Relaxed structures: Pm-3m LaPd3(100) on P3121 Te(10-10)

6 cells of LaPd3(100) on 4 of Te(10-10), with [011] along [0001]; the film is strained by +0.7% and +0.6% in the plane and −0.5% along its normal. The learned potential PET-MAD placed the film on the substrate, for up to three pairs of terminations. DFT then relaxed up to 6 Å on each side of the interface, with the rest of the substrate held and the rest of the film rigid, and the same atoms of each slab alone.

The interface (18 La, 54 Pd and 72 Te atoms), relaxed in r2SCAN+rVV10:
144
Lattice="0 5.9503 0 -17.8663 0 0 0 0 48" pbc="T T F"
Te -15.118 5.838 6.849
Te -10.651 5.838 6.849
Te -6.184 5.838 6.849
Te -1.718 5.838 6.849
Te -16.798 1.902 7.762
Te -12.331 1.902 7.762
Te -7.864 1.902 7.762
Te -3.398 1.902 7.762
Te -15.049 3.876 8.874
Te -10.583 3.876 8.874
Te -6.116 3.876 8.874
Te -1.65 3.876 8.874
Te -17.294 5.936 10.77
Te -12.827 5.936 10.77
Te -8.361 5.936 10.77
Te -3.894 5.936 10.77
Te -14.585 1.983 11.783
Te -10.118 1.983 11.783
Te -5.651 1.983 11.783
Te -1.185 1.983 11.783
Te -17.274 3.967 12.809
Te -12.807 3.967 12.809
Te -8.341 3.967 12.809
Te -3.874 3.967 12.809
Te -15.041 0 14.625
Te -10.574 0 14.625
Te -6.107 0 14.625
Te -1.641 0 14.625
Te -16.818 1.983 15.651
Te -12.351 1.983 15.651
Te -7.885 1.983 15.651
Te -3.418 1.983 15.651
Te -15.041 3.967 16.677
Te -10.574 3.967 16.677
Te -6.107 3.967 16.677
Te -1.641 3.967 16.677
Te -17.274 0 18.493
Te -12.807 0 18.493
Te -8.341 0 18.493
Te -3.874 0 18.493
Te -14.585 1.983 19.52
Te -10.118 1.983 19.52
Te -5.651 1.983 19.52
Te -1.185 1.983 19.52
Te -17.274 3.967 20.546
Te -12.807 3.967 20.546
Te -8.341 3.967 20.546
Te -3.874 3.967 20.546
Te -15.041 0 22.361
Te -10.574 0 22.361
Te -6.107 0 22.361
Te -1.641 0 22.361
Te -16.818 1.983 23.388
Te -12.351 1.983 23.388
Te -7.885 1.983 23.388
Te -3.418 1.983 23.388
Te -6.015 3.968 24.338
Te -15.081 3.972 24.383
Te -10.587 4.002 24.414
Te -1.6 4.305 24.757
Te -4.369 0.956 25.739
Te -8.135 0.084 25.972
Te -0.175 5.941 26.574
Te -9.887 1.954 26.999
Te -2.138 2.02 27.123
Te -12.141 0.228 27.255
Te -12.829 2.628 28.581
Te -6.042 2.031 28.807
Te -17.487 2.494 28.779
Te -3.185 4.942 28.841
Te -8.869 4.943 28.864
Te -14.924 5.368 29.005
La -0.127 5.286 30.287
La -8.978 2.134 30.42
La -3.124 2.123 30.48
La -6.038 5.108 30.535
La -11.933 5.317 30.515
La -15.045 2.259 30.869
Pd -11.947 2.285 31.054
Pd -0.265 2.224 31.269
Pd -6.058 2.192 31.398
Pd -3.052 5.175 31.401
Pd -9.043 5.191 31.451
Pd -15.016 5.21 31.592
Pd -1.617 0.74 33.047
Pd -16.645 0.777 33.05
Pd -13.363 0.821 33.007
Pd -10.565 0.829 32.952
Pd -13.366 3.678 33.023
Pd -10.559 3.655 32.979
Pd -7.559 0.749 33.068
Pd -4.568 0.709 33.059
Pd -16.644 3.689 33.051
Pd -7.548 3.681 33.055
Pd -4.581 3.704 33.059
Pd -1.615 3.688 33.066
Pd -14.99 5.211 34.936
Pd -9.067 5.211 35.04
La -15.001 2.232 35.066
Pd -12.015 2.235 35.124
La -9.061 2.238 35.084
Pd -6.077 2.221 35.08
La -3.102 2.222 35.093
Pd -0.126 2.226 35.127
La -11.999 5.211 35.08
La -6.087 5.198 35.101
Pd -3.103 5.195 35.083
La -0.133 5.201 35.114
Pd -16.497 0.74 37.131
Pd -13.519 0.741 37.13
Pd -10.542 0.74 37.131
Pd -7.563 0.741 37.13
Pd -4.586 0.74 37.131
Pd -1.608 0.741 37.13
Pd -16.496 3.716 37.13
Pd -13.519 3.715 37.131
Pd -10.541 3.716 37.13
Pd -7.564 3.715 37.131
Pd -4.586 3.716 37.13
Pd -1.608 3.715 37.131
Pd -12.03 2.23 39.172
Pd -6.075 2.23 39.172
Pd -0.119 2.23 39.172
Pd -15.008 5.205 39.172
Pd -9.053 5.205 39.172
Pd -3.097 5.205 39.172
La -15.007 2.229 39.28
La -9.052 2.229 39.28
La -3.096 2.229 39.28
La -12.029 5.204 39.28
La -6.074 5.204 39.28
La -0.119 5.204 39.28
Pd -16.499 0.742 41.18
Pd -13.519 0.744 41.18
Pd -10.544 0.742 41.18
Pd -7.564 0.744 41.18
Pd -4.588 0.742 41.18
Pd -1.608 0.744 41.18
Pd -16.497 3.719 41.18
Pd -13.521 3.717 41.18
Pd -10.541 3.719 41.18
Pd -7.566 3.717 41.18
Pd -4.586 3.719 41.18
Pd -1.61 3.717 41.18

The strained slab of Pm-3m LaPd3(100) alone (18 La and 54 Pd atoms), relaxed in r2SCAN+rVV10:
72
Lattice="0 5.9503 0 -17.8663 0 0 0 0 24" pbc="T T F"
La -15.012 2.228 6.848
La -9.056 2.228 6.847
La -3.1 2.228 6.847
La -12.034 5.204 6.848
La -6.079 5.203 6.848
La -0.123 5.203 6.847
Pd -12.033 2.227 7.221
Pd -6.078 2.227 7.221
Pd -0.123 2.227 7.221
Pd -15.011 5.202 7.221
Pd -9.056 5.202 7.22
Pd -3.1 5.202 7.22
Pd -16.501 0.739 9.014
Pd -13.523 0.739 9.014
Pd -10.545 0.739 9.014
Pd -7.568 0.739 9.014
Pd -4.59 0.739 9.014
Pd -1.612 0.739 9.014
Pd -16.501 3.714 9.014
Pd -13.523 3.714 9.014
Pd -10.545 3.715 9.014
Pd -7.568 3.714 9.014
Pd -4.59 3.715 9.014
Pd -1.612 3.714 9.014
La -15.013 2.226 11.116
Pd -12.035 2.226 11.092
La -9.058 2.226 11.116
Pd -6.08 2.226 11.092
La -3.103 2.226 11.116
Pd -0.124 2.226 11.092
Pd -15.013 5.201 11.092
La -12.036 5.201 11.116
Pd -9.057 5.201 11.092
La -6.08 5.201 11.116
Pd -3.102 5.201 11.092
La -0.124 5.201 11.116
Pd -16.503 0.738 13.145
Pd -13.524 0.739 13.144
Pd -10.547 0.738 13.145
Pd -7.569 0.739 13.144
Pd -4.592 0.738 13.145
Pd -1.614 0.739 13.144
Pd -16.502 3.714 13.144
Pd -13.525 3.713 13.145
Pd -10.547 3.714 13.144
Pd -7.57 3.713 13.145
Pd -4.591 3.714 13.144
Pd -1.614 3.713 13.145
Pd -12.036 2.228 15.186
Pd -6.081 2.228 15.186
Pd -0.125 2.228 15.186
Pd -15.014 5.203 15.186
Pd -9.058 5.203 15.186
Pd -3.103 5.203 15.186
La -15.013 2.227 15.295
La -9.058 2.227 15.295
La -3.102 2.227 15.295
La -12.035 5.202 15.295
La -6.08 5.202 15.295
La -0.124 5.202 15.295
Pd -16.505 0.74 17.194
Pd -13.525 0.742 17.194
Pd -10.549 0.74 17.194
Pd -7.57 0.742 17.194
Pd -4.594 0.74 17.194
Pd -1.614 0.742 17.194
Pd -16.503 3.717 17.194
Pd -13.527 3.715 17.194
Pd -10.547 3.717 17.194
Pd -7.572 3.715 17.194
Pd -4.592 3.717 17.194
Pd -1.616 3.715 17.194

The interface (18 La, 54 Pd and 72 Te atoms), relaxed in r2SCAN+rVV10:
144
Lattice="0 5.9503 0 -17.8663 0 0 0 0 48" pbc="T T F"
Te -15.118 5.838 7.116
Te -10.651 5.838 7.116
Te -6.184 5.838 7.116
Te -1.718 5.838 7.116
Te -16.798 1.902 8.029
Te -12.331 1.902 8.029
Te -7.864 1.902 8.029
Te -3.398 1.902 8.029
Te -15.049 3.876 9.141
Te -10.583 3.876 9.141
Te -6.116 3.876 9.141
Te -1.65 3.876 9.141
Te -17.294 5.936 11.037
Te -12.827 5.936 11.037
Te -8.361 5.936 11.037
Te -3.894 5.936 11.037
Te -14.585 1.983 12.05
Te -10.118 1.983 12.05
Te -5.651 1.983 12.05
Te -1.185 1.983 12.05
Te -17.274 3.967 13.076
Te -12.807 3.967 13.076
Te -8.341 3.967 13.076
Te -3.874 3.967 13.076
Te -15.041 0 14.892
Te -10.574 0 14.892
Te -6.107 0 14.892
Te -1.641 0 14.892
Te -16.818 1.983 15.918
Te -12.351 1.983 15.918
Te -7.885 1.983 15.918
Te -3.418 1.983 15.918
Te -15.041 3.967 16.944
Te -10.574 3.967 16.944
Te -6.107 3.967 16.944
Te -1.641 3.967 16.944
Te -17.274 0 18.76
Te -12.807 0 18.76
Te -8.341 0 18.76
Te -3.874 0 18.76
Te -14.585 1.983 19.786
Te -10.118 1.983 19.786
Te -5.651 1.983 19.786
Te -1.185 1.983 19.786
Te -17.274 3.967 20.813
Te -12.807 3.967 20.813
Te -8.341 3.967 20.813
Te -3.874 3.967 20.813
Te -15.041 0 22.628
Te -10.574 0 22.628
Te -6.107 0 22.628
Te -1.641 0 22.628
Te -16.818 1.983 23.655
Te -12.351 1.983 23.655
Te -7.885 1.983 23.655
Te -3.418 1.983 23.655
Te -10.55 3.95 24.68
Te -6.046 4.031 24.714
Te -14.832 4.293 24.936
Te -1.293 4.435 24.899
Te -4.007 0.423 26.04
Te -17.525 0.797 26.017
Te -8.275 0.119 26.225
Te -13.027 5.796 26.391
Te -6.016 1.903 27.491
Te -10.156 1.499 27.833
Te -14.153 1.568 28.626
Te -11.335 4.441 28.739
Te -7.944 4.356 28.692
Te -4.495 4.43 28.657
Te -1.835 1.533 28.754
Te -16.908 4.486 28.761
Pd -6.26 5.949 30.052
Pd -9.608 2.891 30.225
Pd -6.226 2.916 30.213
Pd -9.631 5.922 30.183
Pd -15.441 0.031 30.351
Pd -0.491 0.012 30.411
Pd -12.592 0.074 30.38
Pd -3.37 0.053 30.418
Pd -12.578 2.895 30.376
Pd -3.363 2.91 30.439
Pd -0.465 3.011 30.416
Pd -15.457 3.015 30.453
Pd -7.947 1.5 32.277
La -7.932 4.487 32.275
La -10.946 1.483 32.434
La -4.998 1.464 32.447
Pd -10.941 4.464 32.409
Pd -4.957 4.454 32.436
La -16.899 1.512 32.477
Pd -13.941 1.514 32.504
Pd -1.997 1.505 32.517
Pd -16.898 4.506 32.512
La -13.926 4.497 32.457
La -1.986 4.482 32.479
Pd -9.425 0.007 34.449
Pd -9.426 2.989 34.448
Pd -15.402 0.022 34.533
Pd -12.404 0.008 34.506
Pd -6.506 0.001 34.464
Pd -3.522 0.008 34.514
Pd -0.523 0.019 34.535
Pd -15.404 3.001 34.53
Pd -12.404 2.995 34.503
Pd -6.505 2.988 34.457
Pd -3.523 2.986 34.511
Pd -0.522 2.995 34.535
La -16.901 1.501 36.564
Pd -13.92 1.502 36.582
La -10.945 1.501 36.564
Pd -7.964 1.502 36.582
La -4.99 1.501 36.564
Pd -2.009 1.502 36.582
Pd -16.897 4.477 36.582
La -13.923 4.477 36.564
Pd -10.942 4.477 36.582
La -7.968 4.477 36.564
Pd -4.986 4.477 36.582
La -2.012 4.477 36.564
Pd -15.405 0.018 38.683
Pd -12.427 0.014 38.683
Pd -9.449 0.018 38.683
Pd -6.471 0.014 38.683
Pd -3.494 0.018 38.683
Pd -0.516 0.014 38.683
Pd -15.404 2.989 38.683
Pd -12.427 2.993 38.683
Pd -9.449 2.989 38.683
Pd -6.472 2.993 38.683
Pd -3.493 2.989 38.683
Pd -0.516 2.993 38.683
Pd -13.912 1.503 40.486
Pd -7.957 1.503 40.486
Pd -2.001 1.503 40.486
Pd -16.89 4.478 40.486
Pd -10.934 4.478 40.486
Pd -4.979 4.478 40.486
La -16.892 1.505 40.871
La -10.937 1.505 40.871
La -4.982 1.505 40.871
La -13.915 4.48 40.871
La -7.959 4.48 40.871
La -2.004 4.48 40.871

The strained slab of Pm-3m LaPd3(100) alone (18 La and 54 Pd atoms), relaxed in r2SCAN+rVV10:
72
Lattice="0 5.9503 0 -17.8663 0 0 0 0 24" pbc="T T F"
Pd -15.47 0.046 6.809
Pd -12.493 0.045 6.809
Pd -9.515 0.047 6.808
Pd -6.537 0.045 6.808
Pd -3.559 0.049 6.809
Pd -0.582 0.047 6.809
Pd -15.47 3.019 6.809
Pd -12.491 3.021 6.809
Pd -9.517 3.021 6.808
Pd -6.537 3.02 6.809
Pd -3.561 3.02 6.809
Pd -0.58 3.022 6.809
La -16.96 1.532 8.714
La -11.004 1.531 8.713
La -5.05 1.531 8.715
La -13.982 4.507 8.711
La -8.026 4.507 8.71
La -2.071 4.506 8.709
Pd -13.981 1.532 8.832
Pd -8.026 1.532 8.831
Pd -2.07 1.533 8.832
Pd -16.959 4.508 8.832
Pd -11.003 4.507 8.832
Pd -5.048 4.508 8.831
Pd -15.469 0.044 10.863
Pd -12.492 0.043 10.863
Pd -9.513 0.044 10.863
Pd -6.537 0.043 10.863
Pd -3.558 0.044 10.863
Pd -0.582 0.043 10.862
Pd -15.47 3.019 10.863
Pd -12.492 3.02 10.863
Pd -9.514 3.019 10.863
Pd -6.537 3.02 10.863
Pd -3.559 3.019 10.862
Pd -0.581 3.02 10.863
La -16.96 1.531 12.889
Pd -13.979 1.531 12.907
La -11.005 1.531 12.889
Pd -8.023 1.531 12.907
La -5.049 1.531 12.889
Pd -2.068 1.531 12.907
Pd -16.957 4.507 12.907
La -13.982 4.506 12.889
Pd -11.001 4.507 12.907
La -8.027 4.506 12.889
Pd -5.046 4.507 12.907
La -2.072 4.506 12.889
Pd -15.464 0.047 15.008
Pd -12.486 0.043 15.009
Pd -9.509 0.047 15.008
Pd -6.53 0.043 15.009
Pd -3.553 0.047 15.008
Pd -0.575 0.043 15.009
Pd -15.463 3.018 15.009
Pd -12.486 3.022 15.008
Pd -9.508 3.018 15.009
Pd -6.531 3.022 15.008
Pd -3.553 3.018 15.009
Pd -0.576 3.022 15.008
Pd -13.972 1.532 16.811
Pd -8.016 1.532 16.811
Pd -2.061 1.532 16.811
Pd -16.949 4.507 16.811
Pd -10.994 4.507 16.811
Pd -5.038 4.507 16.811
La -16.952 1.534 17.196
La -10.996 1.534 17.196
La -5.041 1.534 17.196
La -13.974 4.509 17.196
La -8.019 4.509 17.196
La -2.063 4.509 17.196
